Relaxed structures from a DFT study of CF2 adsorbed on bare amorphous InGaZnO4

They can include metastable forms and reference structures, such as a clean host or a free molecule. Learned potentials proposed many of the starting structures, and made any amorphous part.

A slab (CF2Ga12H6In12O51Zn12), relaxed in r2SCAN+rVV10 with the first 49 atoms held:
96
Lattice="10.829 0 0 0.3179 10.7511 0 0 0 28" pbc="T T F"
H 6.159 1.301 5.038
H 9.985 6.903 5
O 6.706 1.677 5.732
H 1.831 8.44 5.737
O 10.09 6.826 5.95
H 6.772 5.285 6.134
O 8.868 9.608 6.05
O 2.513 8.651 6.381
H 3.297 10.146 6.561
Zn 3.717 7.121 6.902
Zn 6.086 3.032 7.03
O 6.423 4.947 6.963
O 2.601 5.678 7.016
In 7.698 0.346 7.124
Zn 0.766 6.134 7.088
Ga 9.493 8.29 7.071
O 3.888 10.652 7.162
O 5.386 7.717 7.442
O 4.489 2.702 8.114
O 0.259 7.92 8.051
O 1.716 3.176 8.243
Zn 1.709 9.127 8.236
Ga 4.83 9.322 8.173
O 7.258 2.042 8.269
In 2.622 1.39 8.402
H 9.552 5.044 8.396
O 10.501 5.272 8.447
O 8.415 7.617 8.45
O 6.345 10.305 8.376
In 3.377 4.463 8.578
In 6.727 6.307 8.645
O 9.246 10.389 8.787
O 0.994 0.127 8.881
O 3.435 8.629 9.243
In 5.629 1.426 9.6
O 8.09 4.944 9.619
O 4.987 5.459 9.582
Ga 10.218 0.599 9.681
O 9.913 2.411 9.734
Zn 8.079 2.971 9.749
In 10.23 7.105 9.838
In 7.68 9.351 9.783
In 0.573 3.853 9.89
O 3.678 0.929 10.12
O 2.184 5.177 10.183
Zn 4.381 7.154 10.381
O 6.287 7.765 10.385
O 6.467 2.804 10.964
Zn 2.419 8.977 10.968
O 0.591 8.449 10.94
O 6.581 0.081 10.986
O 10.426 5.538 11.197
Zn 5.703 4.567 11.299
O 8.793 8.3 11.288
O 1.516 2.489 11.412
Ga 8.694 5.002 11.427
O 9.998 0.314 11.535
Ga 2.918 1.271 11.796
O 3.201 7.304 11.9
Ga 10.228 9.281 12.057
In 2.373 5.369 12.226
O 7.161 5.689 12.166
Ga 7.099 7.538 12.155
O 9.005 3.389 12.26
O 2.82 10.276 12.283
In 6.378 1.242 12.62
In 10.685 2.075 12.633
O 4.275 4.593 12.611
O 4.337 1.714 12.887
O 5.704 8.487 13.129
Zn 3.83 8.449 13.36
O 1.218 4.676 13.794
O 8.14 7.841 13.787
O 6.529 2.928 13.91
Ga 4.691 3.312 13.87
O 10.643 9.565 13.859
O 1.378 1.502 14.024
Ga 8.276 3.356 14.007
Zn 1.873 10.415 14.021
O 7.453 10.722 14.149
Zn 9.005 0.118 14.382
O 9.403 1.938 14.365
Ga 6.847 9.045 14.458
O 8.907 4.903 14.732
O 2.462 8.725 14.659
Zn 0.779 8.029 14.83
Ga 10.762 5.03 15.14
Ga 8.514 6.681 15.199
In 1.958 3.064 15.269
O 3.906 3.306 15.454
O 10.397 6.83 15.465
F 5.927 6.425 16.002
O 6.664 8.54 16.2
O 0.489 3.864 16.359
C 6.999 7.251 16.402
F 7.141 7.034 17.728

A slab (CF2Ga12H6In12O51Zn12), relaxed in r2SCAN+rVV10 with the first 49 atoms held:
96
Lattice="10.829 0 0 0.3179 10.7511 0 0 0 28" pbc="T T F"
H 6.159 1.301 5.038
H 9.985 6.903 5
O 6.706 1.677 5.732
H 1.831 8.44 5.737
O 10.09 6.826 5.95
H 6.772 5.285 6.134
O 8.868 9.608 6.05
O 2.513 8.651 6.381
H 3.297 10.146 6.561
Zn 3.717 7.121 6.902
Zn 6.086 3.032 7.03
O 6.423 4.947 6.963
O 2.601 5.678 7.016
In 7.698 0.346 7.124
Zn 0.766 6.134 7.088
Ga 9.493 8.29 7.071
O 3.888 10.652 7.162
O 5.386 7.717 7.442
O 4.489 2.702 8.114
O 0.259 7.92 8.051
O 1.716 3.176 8.243
Zn 1.709 9.127 8.236
Ga 4.83 9.322 8.173
O 7.258 2.042 8.269
In 2.622 1.39 8.402
H 9.552 5.044 8.396
O 10.501 5.272 8.447
O 8.415 7.617 8.45
O 6.345 10.305 8.376
In 3.377 4.463 8.578
In 6.727 6.307 8.645
O 9.246 10.389 8.787
O 0.994 0.127 8.881
O 3.435 8.629 9.243
In 5.629 1.426 9.6
O 8.09 4.944 9.619
O 4.987 5.459 9.582
Ga 10.218 0.599 9.681
O 9.913 2.411 9.734
Zn 8.079 2.971 9.749
In 10.23 7.105 9.838
In 7.68 9.351 9.783
In 0.573 3.853 9.89
O 3.678 0.929 10.12
O 2.184 5.177 10.183
Zn 4.381 7.154 10.381
O 6.287 7.765 10.385
O 6.467 2.804 10.964
Zn 2.419 8.977 10.968
O 6.579 0.076 10.996
O 0.624 8.377 11.021
O 10.423 5.521 11.185
O 8.847 8.3 11.185
Zn 5.691 4.557 11.293
O 1.495 2.445 11.368
Ga 8.69 4.996 11.422
O 10.017 0.265 11.556
Ga 2.913 1.279 11.789
O 3.256 7.359 11.931
Ga 7.185 7.533 12.106
Ga 10.239 9.223 12.107
O 7.157 5.68 12.164
O 8.993 3.396 12.277
In 2.356 5.445 12.254
O 2.856 10.257 12.29
In 10.665 2.09 12.612
O 4.231 4.555 12.576
In 6.379 1.158 12.674
O 4.338 1.667 12.888
O 5.901 8.502 13.12
Zn 4.038 8.644 13.186
O 8.406 7.84 13.586
Ga 4.668 3.283 13.838
O 1.124 4.724 13.779
O 6.506 2.871 13.917
O 10.766 9.577 13.925
O 1.378 1.56 13.978
Ga 8.243 3.353 14.011
Zn 1.838 10.456 13.973
O 7.506 10.642 14.235
Zn 9.051 0.124 14.414
O 9.396 1.947 14.363
Ga 7.038 8.899 14.522
O 8.78 4.913 14.794
O 3.149 9.281 14.836
F 3.11 7.05 14.893
Ga 8.436 6.738 15.11
In 1.924 3.139 15.227
Ga 10.668 5.054 15.167
Zn 0.6 8.109 15.192
O 3.877 3.333 15.419
C 2.548 8.249 15.474
O 10.232 6.8 15.625
O 7.212 7.785 15.939
O 0.427 3.854 16.336
F 2.965 8.201 16.76

A slab (CF2Ga12H6In12O51Zn12), relaxed in r2SCAN+rVV10 with the first 49 atoms held:
96
Lattice="10.829 0 0 0.3179 10.7511 0 0 0 28" pbc="T T F"
H 6.159 1.301 5.038
H 9.985 6.903 5
O 6.706 1.677 5.732
H 1.831 8.44 5.737
O 10.09 6.826 5.95
H 6.772 5.285 6.134
O 8.868 9.608 6.05
O 2.513 8.651 6.381
H 3.297 10.146 6.561
Zn 3.717 7.121 6.902
Zn 6.086 3.032 7.03
O 6.423 4.947 6.963
O 2.601 5.678 7.016
In 7.698 0.346 7.124
Zn 0.766 6.134 7.088
Ga 9.493 8.29 7.071
O 3.888 10.652 7.162
O 5.386 7.717 7.442
O 4.489 2.702 8.114
O 0.259 7.92 8.051
O 1.716 3.176 8.243
Zn 1.709 9.127 8.236
Ga 4.83 9.322 8.173
O 7.258 2.042 8.269
In 2.622 1.39 8.402
H 9.552 5.044 8.396
O 10.501 5.272 8.447
O 8.415 7.617 8.45
O 6.345 10.305 8.376
In 3.377 4.463 8.578
In 6.727 6.307 8.645
O 9.246 10.389 8.787
O 0.994 0.127 8.881
O 3.435 8.629 9.243
In 5.629 1.426 9.6
O 8.09 4.944 9.619
O 4.987 5.459 9.582
Ga 10.218 0.599 9.681
O 9.913 2.411 9.734
Zn 8.079 2.971 9.749
In 10.23 7.105 9.838
In 7.68 9.351 9.783
In 0.573 3.853 9.89
O 3.678 0.929 10.12
O 2.184 5.177 10.183
Zn 4.381 7.154 10.381
O 6.287 7.765 10.385
O 6.467 2.804 10.964
Zn 2.419 8.977 10.968
O 0.587 8.462 10.918
O 6.568 0.08 10.971
O 10.427 5.541 11.2
Zn 5.717 4.571 11.291
O 8.785 8.307 11.305
O 1.502 2.467 11.417
Ga 8.701 4.985 11.431
O 9.988 0.311 11.515
Ga 2.929 1.275 11.802
O 3.216 7.314 11.909
Ga 7.09 7.539 12.147
Ga 10.233 9.293 12.061
In 2.391 5.376 12.227
O 7.176 5.687 12.174
O 9.051 3.403 12.316
O 2.884 10.258 12.284
In 6.41 1.232 12.62
O 4.3 4.614 12.614
In 10.677 2.002 12.654
O 4.359 1.731 12.881
O 5.768 8.456 13.204
Zn 3.876 8.503 13.332
O 1.274 4.661 13.818
O 8.169 7.794 13.781
O 10.747 9.568 13.812
O 6.569 2.943 13.912
Ga 4.736 3.319 13.851
O 1.432 1.486 14.004
Zn 1.891 10.389 14.003
Ga 8.327 3.313 14.052
O 7.468 10.723 14.093
O 9.414 1.861 14.389
Ga 6.963 9.06 14.524
Zn 9.027 0.036 14.736
O 2.542 8.728 14.696
O 8.955 4.866 14.848
Zn 0.81 8.093 14.838
Ga 8.733 6.695 15.063
In 2.037 3.019 15.243
Ga 10.853 4.968 15.19
O 3.974 3.348 15.453
O 10.523 6.783 15.493
F 8.912 9.375 15.947
C 6.724 8.045 16.267
O 0.588 3.795 16.392
O 7.408 7.034 16.463
F 5.91 8.356 17.246

A slab (CF2Ga12H6In12O51Zn12), relaxed in r2SCAN+rVV10 with the first 49 atoms held:
96
Lattice="10.829 0 0 0.3179 10.7511 0 0 0 28" pbc="T T F"
H 6.159 1.301 5.038
H 9.985 6.903 5
O 6.706 1.677 5.732
H 1.831 8.44 5.737
O 10.09 6.826 5.95
H 6.772 5.285 6.134
O 8.868 9.608 6.05
O 2.513 8.651 6.381
H 3.297 10.146 6.561
Zn 3.717 7.121 6.902
Zn 6.086 3.032 7.03
O 6.423 4.947 6.963
O 2.601 5.678 7.016
In 7.698 0.346 7.124
Zn 0.766 6.134 7.088
Ga 9.493 8.29 7.071
O 3.888 10.652 7.162
O 5.386 7.717 7.442
O 4.489 2.702 8.114
O 0.259 7.92 8.051
O 1.716 3.176 8.243
Zn 1.709 9.127 8.236
Ga 4.83 9.322 8.173
O 7.258 2.042 8.269
In 2.622 1.39 8.402
H 9.552 5.044 8.396
O 10.501 5.272 8.447
O 8.415 7.617 8.45
O 6.345 10.305 8.376
In 3.377 4.463 8.578
In 6.727 6.307 8.645
O 9.246 10.389 8.787
O 0.994 0.127 8.881
O 3.435 8.629 9.243
In 5.629 1.426 9.6
O 8.09 4.944 9.619
O 4.987 5.459 9.582
Ga 10.218 0.599 9.681
O 9.913 2.411 9.734
Zn 8.079 2.971 9.749
In 10.23 7.105 9.838
In 7.68 9.351 9.783
In 0.573 3.853 9.89
O 3.678 0.929 10.12
O 2.184 5.177 10.183
Zn 4.381 7.154 10.381
O 6.287 7.765 10.385
O 6.467 2.804 10.964
Zn 2.419 8.977 10.968
O 0.581 8.495 10.861
O 6.565 0.067 10.996
O 10.425 5.548 11.202
Zn 5.713 4.566 11.292
O 8.773 8.298 11.313
O 1.512 2.453 11.398
Ga 8.699 4.99 11.427
O 9.948 0.333 11.497
Ga 2.938 1.262 11.813
O 3.212 7.309 11.917
Ga 10.232 9.305 12.019
Ga 7.075 7.542 12.143
In 2.388 5.372 12.23
O 7.177 5.695 12.187
O 9.04 3.404 12.3
O 2.885 10.245 12.29
In 6.464 1.222 12.643
In 10.682 2.007 12.635
O 4.296 4.589 12.613
O 4.394 1.693 12.879
O 5.691 8.445 13.207
Zn 3.758 8.473 13.407
O 10.74 9.617 13.726
Ga 4.734 3.287 13.845
O 1.259 4.631 13.793
O 8.123 7.826 13.816
O 6.579 2.924 13.923
O 1.452 1.495 13.969
Ga 8.339 3.314 14.044
Zn 1.872 10.391 13.996
O 7.541 10.703 14.188
O 9.431 1.878 14.373
Ga 6.86 9.072 14.478
Zn 9.127 0.036 14.76
O 8.959 4.856 14.847
O 2.458 8.767 14.792
Ga 8.731 6.663 15.021
In 2.022 3.015 15.236
Ga 10.89 5.021 15.187
Zn 0.611 8.417 15.191
O 3.966 3.323 15.443
O 10.495 6.805 15.478
F 10.034 9.591 16.178
C 6.846 8.196 16.323
O 0.608 3.842 16.393
O 7.542 7.201 16.521
F 6.127 8.591 17.344
